Relaxed point defects in MgHg4Te5 (Cmc21)

Each is one defect in a periodic cell, named by the atoms that it adds and removes. Nearby atoms may have rearranged, and its site needn't be the most stable one. Unless it was free, the lattice is the bulk crystal's, which may come from another functional.

Mg in place of one Te atom (Hg24Mg7Te29, charge -2), relaxed in r2SCAN+rVV10:
60
Lattice="0 7.9543 -7.5568 -11.4717 3.9772 0 0 7.9543 15.1136" pbc="T T T"
Te -2.183 6.498 -4.672
Te -9.143 11.019 -4.581
Te -4.469 10.738 -4.514
Hg -6.913 9.445 -3.918
Hg -2.306 9.15 -3.803
Mg -11.23 9.355 -3.81
Te -9.261 5.229 -1.119
Te -9.033 13.302 -1.054
Te -6.82 9.145 -1.021
Te -11.386 9.268 -1.018
Te -4.503 5.276 -0.885
Te -2.199 9.318 -0.926
Mg -11.338 14.584 -0.089
Mg -11.414 6.663 -0.002
Hg -9.015 10.606 -0.03
Hg -6.887 6.455 0.082
Hg -2.142 6.696 0.123
Hg -4.615 10.543 0.073
Hg -4.538 2.593 0.254
Hg -6.863 14.473 0.544
Hg -8.607 6.792 2.209
Hg -5.62 5.674 2.745
Te -0.076 10.673 2.718
Te -11.462 6.637 2.783
Te -9.216 10.657 2.807
Te -2.467 6.47 2.893
Te -4.783 10.427 2.899
Te -6.888 14.545 3.265
Mg -0.056 5.317 3.603
Hg -2.346 9.148 3.595
Hg -7.155 8.734 3.746
Hg -4.476 13.051 3.808
Mg -0.029 13.23 3.811
Hg -9.375 13.234 3.878
Mg -6.813 6.398 5.089
Te -0.046 5.24 6.449
Te -2.24 9.276 6.529
Te -4.665 5.278 6.635
Te -11.408 17.147 6.589
Te -9.217 13.181 6.712
Te -4.559 13.206 6.669
Te -6.879 17.288 6.723
Te -6.804 9.157 6.807
Hg -2.326 6.63 7.518
Hg -9.2 10.422 7.516
Mg -0.016 10.573 7.568
Hg -2.237 14.524 7.613
Hg -6.88 14.58 7.558
Hg -4.506 10.541 7.66
Hg -9.205 18.603 7.78
Te -0.043 10.714 10.337
Te -2.274 6.619 10.389
Te -9.239 10.524 10.362
Te -6.892 14.633 10.404
Te -4.572 10.624 10.484
Hg -9.239 13.219 11.196
Hg -2.277 9.269 11.449
Hg -6.897 9.364 11.444
Hg -4.614 13.306 11.421
Te -2.234 9.265 14.257

Mg in place of one Te atom (Hg24Mg7Te29, charge -4), relaxed in r2SCAN+rVV10:
60
Lattice="0 7.9543 -7.5568 -11.4717 3.9772 0 0 7.9543 15.1136" pbc="T T T"
Te -9.045 10.702 -4.76
Te -2.171 6.882 -4.724
Te -4.731 10.777 -4.681
Hg -6.869 9.069 -3.77
Mg -11.359 9.499 -3.828
Hg -2.257 9.673 -3.668
Te -11.413 9.238 -1.052
Te -9.265 5.353 -1.042
Te -4.661 5.403 -0.975
Te -6.896 9.114 -0.927
Te -2.405 9.324 -0.884
Te -9.338 13.239 -0.501
Mg -0.018 2.669 -0.008
Hg -4.535 2.77 0.049
Hg -2.281 6.547 -0.042
Mg -0.148 10.667 0.014
Hg -9.1 10.486 0.188
Hg -4.76 10.662 0.252
Hg -7.025 6.557 0.684
Mg -6.815 4.825 2.739
Te -1.835 6.804 2.738
Te -11.37 6.698 2.782
Te -0.185 10.959 2.777
Te -4.882 10.516 3.045
Te -8.843 10.571 3.002
Te -6.903 14.515 3.01
Hg -7.053 8.128 3.178
Hg -4.686 6.425 3.489
Hg -9.571 13.198 3.52
Hg -4.36 13.202 3.581
Mg -11.202 9.305 3.718
Hg -2.405 9.412 3.673
Mg -11.449 17.47 3.805
Hg -8.673 5.899 4.285
Te -6.885 9.14 6.384
Te -4.728 5.198 6.519
Te -0.021 5.277 6.506
Te -9.234 13.216 6.53
Te -4.644 13.227 6.542
Te -2.271 9.261 6.567
Te -0.046 13.187 6.559
Te -6.884 17.301 6.641
Hg -2.466 6.524 7.422
Hg -9.069 10.493 7.478
Hg -4.703 10.498 7.463
Mg -11.462 14.526 7.501
Hg -6.971 14.602 7.511
Hg -9.267 18.634 7.521
Hg -2.4 14.491 7.584
Hg -6.868 6.661 7.755
Te -2.188 6.828 10.306
Te -9.145 10.636 10.338
Te -4.596 10.652 10.321
Te -0.001 10.859 10.275
Te -6.788 14.429 10.345
Hg -9.262 13.315 11.266
Hg -6.842 9.222 11.367
Hg -2.253 9.475 11.366
Hg -4.261 13.24 11.382
Te -2.289 9.282 14.192

Mg in place of one Te atom (Hg24Mg7Te29, charge +1, atomic moments summing to 0.5 μB), loosely relaxed in r2SCAN+rVV10:
60
Lattice="0 7.9543 -7.5568 -11.4717 3.9772 0 0 7.9543 15.1136" pbc="T T T"
Te -2.275 6.537 -4.748
Te -4.575 10.545 -4.71
Te -9.249 10.589 -4.728
Hg -6.932 9.239 -3.877
Mg -0.006 5.301 -3.712
Hg -2.325 9.13 -3.687
Hg -4.526 5.298 -3.441
Te -9.234 5.302 -0.953
Te -6.612 9.115 -1.028
Te -0.156 5.34 -0.902
Te -9.394 13.167 -0.887
Te -2.179 9.063 -0.815
Te -4.204 5.5 -0.671
Hg -9.002 10.11 -0.323
Mg -0.14 10.86 -0.263
Hg -6.788 6.343 -0.106
Hg -4.373 10.679 -0.093
Mg -0.015 2.677 0.01
Hg -4.565 2.816 -0.037
Mg -0.065 7.732 0.733
Hg -2.22 6.623 2.257
Te -0.034 10.5 2.625
Te -9.255 10.672 2.641
Te -4.743 10.624 2.739
Te -0.123 2.723 2.808
Te -6.995 6.564 2.788
Te -6.91 14.647 2.811
Hg -4.424 5.396 3.492
Mg -11.455 9.33 3.642
Mg -0.018 13.153 3.676
Hg -9.292 5.286 3.802
Hg -6.937 9.131 3.811
Hg -4.62 13.292 3.772
Hg -9.087 13.254 3.88
Hg -2.411 9.815 3.979
Te -4.728 5.287 6.422
Te -0.119 5.497 6.399
Te -0.045 13.168 6.47
Te -6.952 9.233 6.609
Te -4.628 13.275 6.584
Te -2.347 9.278 6.683
Te -9.225 13.322 6.656
Te -6.864 17.288 6.668
Hg -2.289 14.582 7.535
Hg -9.261 18.525 7.522
Hg -7.007 6.519 7.553
Hg -2.542 6.532 7.576
Hg -9.204 10.644 7.55
Mg -0.057 10.633 7.591
Hg -4.693 10.666 7.621
Hg -6.874 14.629 7.639
Te -2.284 6.597 10.363
Te -9.25 10.552 10.366
Te -4.595 10.654 10.448
Te -0.001 10.668 10.37
Te -6.83 14.483 10.454
Hg -2.28 9.277 11.348
Hg -9.201 13.224 11.315
Hg -6.89 9.345 11.408
Te -2.27 9.289 14.168

Mg in place of one Te atom (Hg24Mg7Te29, charge -1, atomic moments summing to 0.6 μB), relaxed in r2SCAN+rVV10:
60
Lattice="0 7.9543 -7.5568 -11.4717 3.9772 0 0 7.9543 15.1136" pbc="T T T"
Te -2.168 6.538 -4.687
Te -4.49 10.702 -4.534
Te -9.123 10.989 -4.533
Hg -6.918 9.378 -3.883
Hg -2.264 9.185 -3.767
Mg -11.25 9.342 -3.798
Te -9.044 13.284 -1.116
Te -9.274 5.197 -0.974
Te -6.843 9.127 -0.951
Te -11.418 9.286 -1.006
Te -4.511 5.26 -0.919
Te -2.203 9.332 -0.911
Mg -11.324 14.585 -0.097
Mg -11.455 6.687 0.001
Hg -9.058 10.609 -0.022
Hg -4.625 10.576 0.025
Hg -6.93 6.434 0.057
Hg -2.19 6.697 0.128
Hg -4.538 2.583 0.223
Hg -6.866 14.395 0.476
Hg -8.484 6.847 2.526
Hg -5.601 5.562 2.57
Te -0.057 10.672 2.711
Te -11.382 6.631 2.773
Te -9.263 10.677 2.813
Te -2.517 6.475 2.901
Te -4.738 10.458 2.869
Te -6.891 14.561 3.195
Mg -0.093 5.306 3.616
Hg -2.303 9.151 3.61
Hg -7.095 8.968 3.786
Hg -4.507 13.087 3.842
Mg -0.03 13.233 3.805
Hg -9.349 13.267 3.885
Mg -6.841 6.436 5.003
Te -0.046 5.242 6.455
Te -4.675 5.291 6.515
Te -2.228 9.279 6.53
Te -11.42 17.144 6.592
Te -9.222 13.194 6.708
Te -4.568 13.211 6.679
Te -6.878 17.273 6.707
Te -6.849 9.147 6.766
Hg -2.343 6.626 7.49
Hg -9.231 10.464 7.553
Hg -4.521 10.525 7.596
Mg -0.01 10.58 7.608
Hg -2.239 14.541 7.599
Hg -6.894 14.578 7.56
Hg -9.2 18.483 7.848
Te -2.294 6.588 10.359
Te -9.243 10.568 10.399
Te -4.575 10.598 10.431
Te -0.008 10.678 10.384
Te -6.857 14.604 10.412
Hg -9.173 13.257 11.309
Hg -2.287 9.238 11.401
Hg -6.9 9.37 11.429
Hg -4.554 13.269 11.378
Te -2.242 9.265 14.221

Mg in place of one Te atom (Hg24Mg7Te29, charge -3, atomic moments summing to 0.6 μB), relaxed in r2SCAN+rVV10:
60
Lattice="0 7.9543 -7.5568 -11.4717 3.9772 0 0 7.9543 15.1136" pbc="T T T"
Te -2.216 6.807 -4.746
Te -9.083 10.856 -4.721
Te -4.747 10.92 -4.673
Mg -11.378 9.468 -3.857
Hg -6.875 9.206 -3.806
Hg -2.376 9.516 -3.694
Te -11.416 9.256 -1.084
Te -9.175 5.399 -1.014
Te -4.673 5.418 -0.985
Te -6.875 9.173 -0.952
Te -2.334 9.34 -0.891
Te -9.251 13.22 -0.709
Mg -0.006 2.665 -0.104
Hg -2.286 6.571 -0.091
Mg -0.038 10.634 0.031
Hg -4.573 2.795 0.053
Hg -9.129 10.517 0.145
Hg -4.696 10.634 0.212
Hg -6.935 6.72 0.687
Te -0.13 2.778 2.687
Mg -6.905 4.975 2.725
Te -1.942 6.773 2.724
Te -11.444 14.713 2.816
Te -8.862 10.408 2.942
Te -6.868 14.585 2.922
Te -4.86 10.42 2.997
Hg -6.979 7.929 3.485
Hg -4.632 6.342 3.688
Mg -11.29 9.32 3.721
Hg -2.353 9.435 3.658
Hg -9.216 13.089 3.687
Hg -4.521 13.112 3.685
Mg -11.437 17.296 3.777
Hg -9.074 6.102 4.048
Te -6.876 9.213 6.388
Te -0.018 5.254 6.519
Te -4.648 5.229 6.581
Te -2.247 9.265 6.562
Te -9.223 13.217 6.587
Te -4.61 13.229 6.582
Te -11.465 17.2 6.56
Te -6.883 17.29 6.647
Hg -2.392 6.57 7.525
Hg -9.096 10.478 7.502
Hg -4.655 10.498 7.487
Mg -0.001 10.596 7.508
Hg -6.931 14.589 7.529
Hg -2.331 14.568 7.533
Hg -9.221 18.676 7.54
Hg -6.862 6.688 7.645
Te -9.196 10.642 10.347
Te -4.595 10.624 10.335
Te -0.018 10.812 10.287
Te -2.241 6.658 10.387
Te -6.836 14.527 10.362
Hg -2.271 9.343 11.32
Hg -9.258 13.309 11.314
Hg -6.893 9.304 11.375
Hg -4.397 13.248 11.358
Te -2.315 9.318 14.16

Hg in place of one Te atom (Hg25Mg6Te29, charge -2), loosely relaxed in r2SCAN+rVV10:
60
Lattice="0 7.9543 -7.5568 -11.4717 3.9772 0 0 7.9543 15.1136" pbc="T T T"
Te -2.358 6.653 -4.758
Te -9.245 10.76 -4.732
Te -4.764 10.795 -4.689
Mg -0.011 5.355 -3.99
Hg -2.469 9.377 -4.014
Hg -6.942 9.272 -3.832
Te -11.249 9.162 -1.256
Te -2.228 9.405 -1.16
Te -6.802 9.215 -0.962
Te -9.277 13.262 -0.999
Te -9.22 5.316 -0.92
Te -4.451 5.453 -0.917
Te -4.711 13.163 -0.472
Mg -0.018 2.718 -0.056
Hg -4.67 2.831 0.046
Hg -1.695 6.866 -0.029
Hg -9.086 10.572 -0.034
Mg -0.024 10.62 0.014
Hg -6.846 6.557 0.112
Hg -4.515 10.369 0.26
Hg -2.661 6.232 2.34
Te -0.181 2.991 2.715
Te -9.102 10.662 2.8
Te -0.145 10.702 2.766
Te -6.816 6.534 2.934
Te -6.81 14.581 2.863
Te -4.195 10.266 3.019
Hg -6.739 9.276 3.544
Hg -4.598 12.943 3.648
Hg -9.254 13.42 3.612
Hg -9.334 5.593 3.679
Mg -11.46 9.536 3.842
Mg -11.467 17.231 3.786
Hg -1.076 8.023 4.095
Hg -4.153 5.522 4.408
Te -6.948 9.332 6.515
Te -2.372 9.3 6.538
Te -4.65 13.247 6.543
Te -9.322 13.258 6.517
Te -0.128 5.266 6.62
Te -0.038 13.179 6.577
Te -6.896 17.253 6.63
Mg -0.121 10.547 7.543
Hg -9.272 10.586 7.496
Hg -6.988 14.53 7.455
Hg -2.35 14.578 7.518
Hg -7.056 6.745 7.564
Hg -4.648 10.599 7.579
Hg -9.227 18.546 7.568
Hg -2.384 6.763 7.707
Te -0.034 10.643 10.316
Te -6.976 14.584 10.311
Te -9.214 10.589 10.368
Te -4.603 10.66 10.404
Te -2.302 6.635 10.54
Hg -6.878 9.298 11.363
Hg -2.31 9.318 11.419
Hg -9.219 13.235 11.364
Hg -4.724 13.286 11.44
Te -2.331 9.346 14.243

Hg in place of one Te atom (Hg25Mg6Te29, charge -4), relaxed in r2SCAN+rVV10:
60
Lattice="0 7.9543 -7.5568 -11.4717 3.9772 0 0 7.9543 15.1136" pbc="T T T"
Te -2.205 6.719 -4.777
Te -9.232 10.472 -4.803
Te -4.571 10.903 -4.663
Mg -0.027 5.286 -3.809
Hg -2.414 9.405 -3.757
Hg -6.751 9.385 -3.749
Te -6.9 9.039 -0.966
Te -11.39 9.202 -1.029
Te -4.703 5.45 -0.949
Te -8.962 5.454 -0.939
Te -2.321 9.252 -0.913
Te -9.28 13.298 -0.849
Hg -2.233 6.509 0.045
Mg -11.328 6.59 -0.022
Hg -9.038 10.609 0.014
Hg -4.758 10.557 0.05
Mg -0.092 10.651 -0.048
Hg -4.541 2.825 0.071
Hg -8.224 7.188 1.574
Hg -5.266 6.621 1.769
Te -11.448 14.713 2.733
Te -0.012 2.661 2.803
Te -2.172 6.496 2.886
Te -8.889 10.528 2.866
Te -4.685 10.559 2.887
Te -6.879 14.568 2.942
Hg -2.292 9.223 3.465
Mg -11.255 9.334 3.638
Hg -9.277 13.12 3.72
Hg -4.463 13.21 3.691
Mg -11.45 17.283 3.735
Hg -9.152 5.21 3.768
Hg -6.655 8.307 3.798
Hg -6.404 5.299 4.133
Te -2.215 9.325 6.445
Te -4.63 5.252 6.533
Te -0.004 5.277 6.46
Te -11.441 17.2 6.507
Te -6.878 9.259 6.585
Te -4.581 13.247 6.571
Te -9.19 13.252 6.597
Te -6.835 17.3 6.635
Hg -2.344 6.668 7.409
Hg -4.563 10.512 7.523
Mg -11.456 14.586 7.495
Hg -2.287 14.595 7.503
Hg -9.197 18.725 7.473
Hg -9.164 10.528 7.572
Hg -6.882 14.617 7.581
Hg -6.847 6.629 7.678
Te -2.208 6.69 10.304
Te -0.012 10.668 10.272
Te -9.181 10.649 10.398
Te -4.576 10.641 10.35
Te -6.804 14.615 10.384
Hg -6.858 9.29 11.36
Hg -2.292 9.321 11.359
Hg -9.158 13.321 11.389
Hg -4.427 13.268 11.413
Te -2.229 9.352 14.19

Hg in place of one Te atom (Hg25Mg6Te29, charge -1, atomic moments summing to 0.5 μB), relaxed in r2SCAN+rVV10:
60
Lattice="0 7.9543 -7.5568 -11.4717 3.9772 0 0 7.9543 15.1136" pbc="T T T"
Te -2.295 6.655 -4.741
Te -4.682 10.599 -4.746
Te -9.264 10.722 -4.727
Mg -0.008 5.318 -3.864
Hg -6.989 9.312 -3.781
Hg -2.318 9.333 -3.846
Te -11.335 9.228 -1.101
Te -4.587 5.36 -1.015
Te -2.269 9.416 -1.017
Te -9.219 13.281 -0.96
Te -9.235 5.332 -0.914
Te -6.81 9.28 -0.947
Hg -2.127 6.729 -0.253
Hg -4.615 2.733 -0.016
Mg -0.015 2.719 0.005
Hg -9.092 10.615 0.012
Hg -6.888 6.612 0.055
Mg -11.452 14.57 0.075
Hg -4.595 10.615 0.245
Hg -2.657 6.191 2.376
Te -0.115 2.956 2.782
Te -9.111 10.666 2.837
Te -0.147 10.651 2.818
Te -6.801 14.581 2.836
Te -6.905 6.665 2.878
Te -4.194 10.348 2.983
Hg -6.713 9.412 3.662
Hg -4.591 13.009 3.713
Hg -9.223 13.421 3.651
Hg -9.307 5.479 3.751
Mg -11.461 17.209 3.774
Mg -11.415 9.503 3.91
Hg -4.656 5.251 4.024
Hg -1.105 8.011 4.072
Te -2.333 9.334 6.49
Te -9.301 13.271 6.541
Te -6.921 9.326 6.554
Te -0.025 13.193 6.569
Te -4.644 13.272 6.583
Te -6.904 17.255 6.614
Te -0.075 5.233 6.666
Te -4.564 5.324 6.805
Hg -6.922 6.693 7.539
Hg -9.237 10.61 7.524
Hg -6.992 14.556 7.49
Hg -2.325 14.572 7.525
Hg -4.61 10.604 7.569
Mg -0.102 10.575 7.551
Hg -9.227 18.555 7.555
Hg -2.255 6.834 7.708
Te -0.009 10.656 10.33
Te -6.974 14.621 10.337
Te -9.215 10.596 10.382
Te -4.586 10.63 10.394
Te -2.29 6.627 10.51
Hg -6.888 9.288 11.341
Hg -4.675 13.298 11.28
Hg -2.281 9.309 11.387
Hg -9.207 13.24 11.369
Te -2.276 9.327 14.216

Hg in place of one Te atom (Hg25Mg6Te29, charge -3, atomic moments summing to 0.6 μB), relaxed in r2SCAN+rVV10:
60
Lattice="0 7.9543 -7.5568 -11.4717 3.9772 0 0 7.9543 15.1136" pbc="T T T"
Te -9.238 10.508 -4.787
Te -2.263 6.702 -4.712
Te -4.589 10.936 -4.65
Mg -0.034 5.294 -3.796
Hg -6.761 9.421 -3.756
Hg -2.413 9.425 -3.75
Te -6.867 9.013 -0.986
Te -11.365 9.172 -1.021
Te -8.981 5.432 -0.946
Te -4.681 5.452 -0.887
Te -2.286 9.239 -0.914
Te -9.232 13.26 -0.847
Mg -11.356 6.55 -0.033
Hg -2.179 6.504 0.027
Hg -8.999 10.562 -0.021
Hg -4.731 10.564 -0.031
Mg -0.049 10.616 -0.024
Hg -4.555 2.815 0.091
Hg -8.314 7.236 1.604
Hg -5.278 7.009 1.668
Te -0.017 2.63 2.797
Te -8.954 10.518 2.85
Te -4.559 10.607 2.822
Te -11.417 14.669 2.759
Te -2.23 6.447 2.874
Te -6.854 14.576 2.915
Hg -2.232 9.146 3.523
Mg -11.315 9.294 3.645
Hg -6.627 8.615 3.718
Hg -9.144 5.211 3.818
Hg -9.21 13.134 3.75
Hg -4.487 13.235 3.756
Mg -11.431 17.256 3.751
Hg -6.356 5.441 3.961
Te -4.594 5.24 6.446
Te -0.009 5.238 6.468
Te -2.227 9.278 6.474
Te -11.464 17.184 6.533
Te -6.867 9.184 6.557
Te -4.586 13.236 6.608
Te -9.185 13.25 6.612
Te -6.852 17.294 6.652
Hg -2.353 6.613 7.449
Hg -9.18 10.524 7.499
Hg -4.562 10.511 7.514
Mg -0.004 10.587 7.516
Hg -9.226 18.715 7.48
Hg -6.875 14.62 7.601
Hg -2.29 14.582 7.574
Hg -6.78 6.538 7.656
Te -2.208 6.655 10.326
Te -9.169 10.606 10.349
Te -0.026 10.659 10.297
Te -4.573 10.637 10.362
Te -6.865 14.636 10.401
Hg -6.848 9.297 11.388
Hg -2.296 9.286 11.371
Hg -9.199 13.267 11.379
Hg -4.549 13.287 11.423
Te -2.264 9.323 14.202

One interstitial Mg atom (Hg48Mg13Te60, charge +2), relaxed in r2SCAN+rVV10:
121
Lattice="0 0 -15.1136 11.4717 11.9315 0 11.4717 -11.9315 0" pbc="T T T"
Hg 9.245 -5.33 -15.058
Hg 13.785 -5.338 -15.091
Hg 16.046 -1.375 -15.059
Hg 13.701 2.569 -15.089
Hg 18.377 2.664 -15.08
Hg 6.907 6.588 -15.111
Mg 11.501 6.65 -15.085
Hg 16.038 6.595 -15.083
Te 11.52 -9.231 -12.346
Te 13.723 -5.309 -12.268
Te 2.255 -1.33 -12.308
Te 6.899 -1.318 -12.297
Te 11.5 -1.266 -12.34
Te 20.727 -1.347 -12.292
Te 9.27 2.635 -12.308
Te 4.625 2.668 -12.292
Te 13.729 2.652 -12.256
Te 6.887 6.615 -12.28
Te 16.087 6.634 -12.255
Te 11.469 6.673 -12.308
Te 9.239 -5.304 -12.234
Te 16.085 -1.332 -12.231
Te 18.376 2.639 -12.249
Hg 4.578 -2.613 -11.387
Hg 9.211 -2.611 -11.356
Hg 2.343 1.327 -11.364
Hg 20.719 1.325 -11.415
Hg 6.943 1.355 -11.38
Hg 13.757 5.334 -11.368
Mg 11.487 -6.656 -11.313
Hg 6.924 -6.626 -11.341
Hg 16.039 -6.602 -11.323
Hg 13.762 -2.652 -11.334
Hg 18.419 -2.659 -11.349
Mg 11.494 1.303 -11.307
Hg 16.044 1.339 -11.342
Hg 9.173 5.276 -11.343
Mg 11.503 9.264 -11.323
Te 6.845 -6.67 -8.457
Te 11.488 -6.666 -8.539
Te 16.077 -6.645 -8.498
Te 9.247 -2.697 -8.522
Te 18.334 -2.651 -8.517
Te 13.738 -2.639 -8.503
Te 4.611 -2.529 -8.538
Te 20.806 1.241 -8.549
Te 2.255 1.335 -8.531
Te 6.883 1.339 -8.538
Te 11.344 1.251 -8.527
Te 16.098 1.372 -8.464
Te 13.813 5.251 -8.487
Te 9.261 5.352 -8.516
Te 11.5 9.18 -8.549
Mg 11.502 -9.252 -7.562
Hg 9.181 -5.357 -7.552
Hg 13.792 -5.301 -7.551
Hg 20.661 -1.432 -7.564
Hg 2.241 -1.304 -7.565
Hg 7 -1.312 -7.592
Hg 16.039 -1.321 -7.555
Hg 13.616 2.507 -7.64
Hg 18.586 2.523 -7.598
Hg 4.564 2.616 -7.553
Hg 6.912 6.615 -7.573
Hg 16.051 6.828 -7.614
Mg 11.478 -1.357 -7.543
Hg 9.065 2.757 -7.504
Mg 11.559 6.59 -7.546
Mg 16.151 3.993 -6.168
Te 11.522 -9.209 -4.789
Te 6.947 -1.356 -4.757
Te 11.526 -1.263 -4.772
Te 11.415 6.664 -4.78
Te 9.271 -5.263 -4.726
Te 13.732 -5.313 -4.721
Te 16.07 -1.374 -4.725
Te 20.644 -1.351 -4.738
Te 2.207 -1.344 -4.741
Te 4.635 2.644 -4.731
Te 9.264 2.626 -4.707
Te 13.897 2.74 -4.735
Te 18.349 2.676 -4.715
Te 6.89 6.61 -4.736
Te 16.098 6.577 -4.734
Mg 11.583 1.349 -3.856
Mg 11.487 -6.629 -3.754
Hg 16.044 -6.614 -3.771
Hg 2.347 1.326 -3.782
Hg 6.93 1.3 -3.784
Mg 11.426 9.254 -3.781
Hg 7.036 -6.555 -3.681
Hg 13.764 -2.674 -3.725
Hg 18.352 -2.696 -3.708
Hg 9.264 -2.604 -3.707
Hg 4.581 -2.393 -3.728
Hg 20.876 1.242 -3.74
Hg 9.139 5.263 -3.728
Hg 13.68 5.48 -3.668
Hg 16.132 1.185 -3.64
Te 11.469 1.274 -1.072
Te 11.492 -6.685 -0.986
Te 2.259 1.322 -0.96
Te 6.893 1.325 -0.96
Te 11.492 9.219 -1.012
Te 6.905 -6.612 -0.894
Te 16.075 -6.647 -0.949
Te 4.61 -2.678 -0.941
Te 9.242 -2.664 -0.904
Te 13.734 -2.662 -0.911
Te 18.366 -2.661 -0.903
Te 16.072 1.314 -0.863
Te 20.677 1.333 -0.942
Te 9.25 5.318 -0.921
Te 13.734 5.268 -0.888
Mg 11.478 -9.279 -0.009
Hg 2.295 -1.336 -0.028
Hg 6.919 -1.327 -0.016
Mg 11.491 -1.294 -0.005
Hg 20.697 -1.345 -0.012
Hg 4.573 2.618 -0.001
Hg 9.2 2.648 -0.024

Hg in place of one Te atom (Hg49Mg12Te59, charge +2), relaxed in r2SCAN+rVV10:
120
Lattice="0 0 -15.1136 11.4717 11.9315 0 11.4717 -11.9315 0" pbc="T T T"
Mg 11.481 -9.261 -15.11
Hg 9.134 -5.313 -15.09
Mg 11.481 -1.313 -15.081
Hg 16.036 -1.307 -15.096
Hg 20.628 -1.288 -15.094
Hg 13.807 2.638 -15.099
Mg 11.482 6.631 -15.097
Te 11.392 -9.185 -12.335
Te 9.232 -5.289 -12.274
Te 13.673 -5.287 -12.339
Te 2.359 -1.359 -12.332
Te 6.79 -1.373 -12.335
Te 11.443 -1.267 -12.319
Te 16.072 -1.342 -12.284
Te 20.717 -1.35 -12.28
Te 13.737 2.638 -12.288
Te 9.239 2.744 -12.317
Te 18.329 2.665 -12.314
Te 6.978 6.605 -12.332
Te 16.081 6.611 -12.312
Te 11.516 6.671 -12.326
Hg 4.589 2.704 -12.219
Hg 9.128 -2.614 -11.358
Hg 18.387 -2.65 -11.354
Mg 11.463 1.345 -11.375
Mg 11.542 9.282 -11.386
Hg 6.925 -6.609 -11.347
Mg 11.471 -6.611 -11.274
Hg 13.742 -2.603 -11.336
Hg 16.047 1.325 -11.344
Hg 20.546 1.29 -11.329
Hg 13.807 5.288 -11.327
Hg 16.057 -6.096 -11.213
Hg 4.572 -2.758 -11.166
Hg 1.836 1.107 -11.203
Hg 7.35 1.075 -11.195
Hg 9.276 5.377 -11.184
Te 11.495 1.272 -8.598
Te 11.45 9.242 -8.606
Te 11.465 -6.668 -8.521
Te 6.882 -6.649 -8.525
Te 16.061 -6.602 -8.478
Te 9.242 -2.658 -8.529
Te 13.728 -2.643 -8.515
Te 18.347 -2.622 -8.531
Te 2.274 1.308 -8.467
Te 6.892 1.334 -8.469
Te 16.067 1.325 -8.526
Te 20.704 1.341 -8.517
Te 13.715 5.286 -8.514
Te 4.607 -2.67 -8.397
Te 9.22 5.311 -8.41
Mg 11.479 -9.264 -7.556
Mg 11.479 -1.305 -7.575
Hg 16.032 -1.322 -7.561
Hg 20.654 -1.314 -7.569
Hg 13.77 2.625 -7.559
Hg 18.374 2.622 -7.572
Hg 16.038 6.542 -7.554
Mg 11.5 6.669 -7.57
Hg 9.146 -5.314 -7.55
Hg 13.724 -5.281 -7.526
Hg 2.235 -1.4 -7.532
Hg 6.968 -1.359 -7.536
Hg 9.258 2.609 -7.533
Hg 4.574 2.666 -7.517
Hg 6.902 6.689 -7.526
Te 11.432 -9.235 -4.778
Te 11.478 -1.261 -4.799
Te 11.524 6.696 -4.795
Te 9.23 -5.298 -4.729
Te 13.719 -5.293 -4.702
Te 2.249 -1.326 -4.705
Te 6.889 -1.321 -4.707
Te 16.068 -1.317 -4.74
Te 20.72 -1.336 -4.744
Te 13.711 2.65 -4.739
Te 4.596 2.659 -4.693
Te 9.235 2.651 -4.706
Te 18.347 2.66 -4.746
Te 6.879 6.637 -4.702
Te 16.075 6.602 -4.729
Hg 9.235 5.35 -3.855
Hg 6.927 -6.616 -3.785
Mg 11.469 -6.645 -3.78
Hg 16.032 -6.591 -3.759
Hg 4.571 -2.668 -3.825
Hg 9.214 -2.632 -3.807
Hg 13.756 -2.608 -3.799
Hg 18.391 -2.606 -3.816
Hg 6.929 1.337 -3.762
Mg 11.484 1.312 -3.766
Hg 20.611 1.314 -3.792
Hg 2.24 1.355 -3.812
Hg 16.033 1.354 -3.818
Hg 13.774 5.299 -3.77
Mg 11.48 9.265 -3.754
Te 6.884 -6.657 -0.957
Te 11.424 -6.684 -1.003
Te 4.615 -2.706 -0.983
Te 9.274 -2.669 -0.966
Te 13.728 -2.605 -0.964
Te 18.345 -2.597 -0.976
Te 11.521 1.262 -0.99
Te 16.075 1.322 -0.982
Te 20.715 1.341 -0.965
Te 9.254 5.319 -1
Te 11.425 9.224 -0.979
Te 16.07 -6.537 -0.897
Te 2.226 1.279 -0.933
Te 6.952 1.297 -0.9
Te 13.708 5.289 -0.948
Hg 4.583 2.665 -0.515
Hg 13.659 -5.263 -0.088
Hg 2.295 -1.441 -0.083
Hg 6.939 -1.427 -0.081
Hg 9.284 2.678 -0.058
Hg 6.997 6.692 -0.073
Hg 18.383 2.603 -0.025
Hg 16.037 6.556 -0.032
